Relaxed point defects in Ta2Zr7N9 (Fm-3m)

Each is one defect in a periodic cell, named by the atoms that it adds and removes. Nearby atoms may have rearranged, and its site needn't be the most stable one. Unless it was free, the lattice is the bulk crystal's, which may come from another functional.

One N vacancy (N26Ta6Zr21), relaxed in r2SCAN:
53
Lattice="6.8095 0 -6.8095 -6.8095 -6.8095 0 0 6.8095 -6.8095" pbc="T T T"
Ta 0 0 -11.54
Zr 2.243 2.243 -11.376
Zr 4.566 4.566 -11.376
N 4.524 2.286 -11.333
N 2.286 4.524 -11.333
N 0 0 -9.199
Zr 0 -2.24 -9.05
Zr -2.24 0 -9.05
Zr 2.24 0 -9.05
Zr 0 2.24 -9.05
Zr 4.566 2.243 -9.053
N 2.286 2.286 -9.095
N 4.524 4.524 -9.095
Zr 2.243 4.566 -9.053
Ta 0 -4.73 -6.81
N 0 -2.389 -6.81
Zr -2.24 -2.24 -6.81
Zr 2.24 -2.24 -6.81
Ta -4.73 0 -6.81
N -2.389 0 -6.81
Zr 0 0 -6.81
N 2.389 0 -6.81
Ta 4.73 0 -6.81
Zr -2.24 2.24 -6.81
Zr 2.24 2.24 -6.81
N 4.562 2.248 -6.81
N 0 2.389 -6.81
N 2.248 4.562 -6.81
Ta 0 4.73 -6.81
Zr -2.243 -4.566 -4.566
N 0 -4.562 -4.562
Zr -4.566 -2.243 -4.566
Zr 0 -2.24 -4.569
N -4.562 0 -4.562
Zr -2.24 0 -4.569
Zr 2.24 0 -4.569
N 4.562 0 -4.562
Zr 0 2.24 -4.569
N 0 4.562 -4.562
N -4.524 -4.524 -4.524
N -2.286 -2.286 -4.524
N 0 0 -4.42
N -2.286 -4.524 -2.286
N -4.524 -2.286 -2.286
Zr -4.566 -4.566 -2.243
Zr -2.243 -2.243 -2.243
N 0 -2.248 -2.248
N -2.248 0 -2.248
N 2.248 0 -2.248
N 0 2.248 -2.248
Ta 0 0 -2.079
N -4.562 -4.562 0
N -2.248 -2.248 0
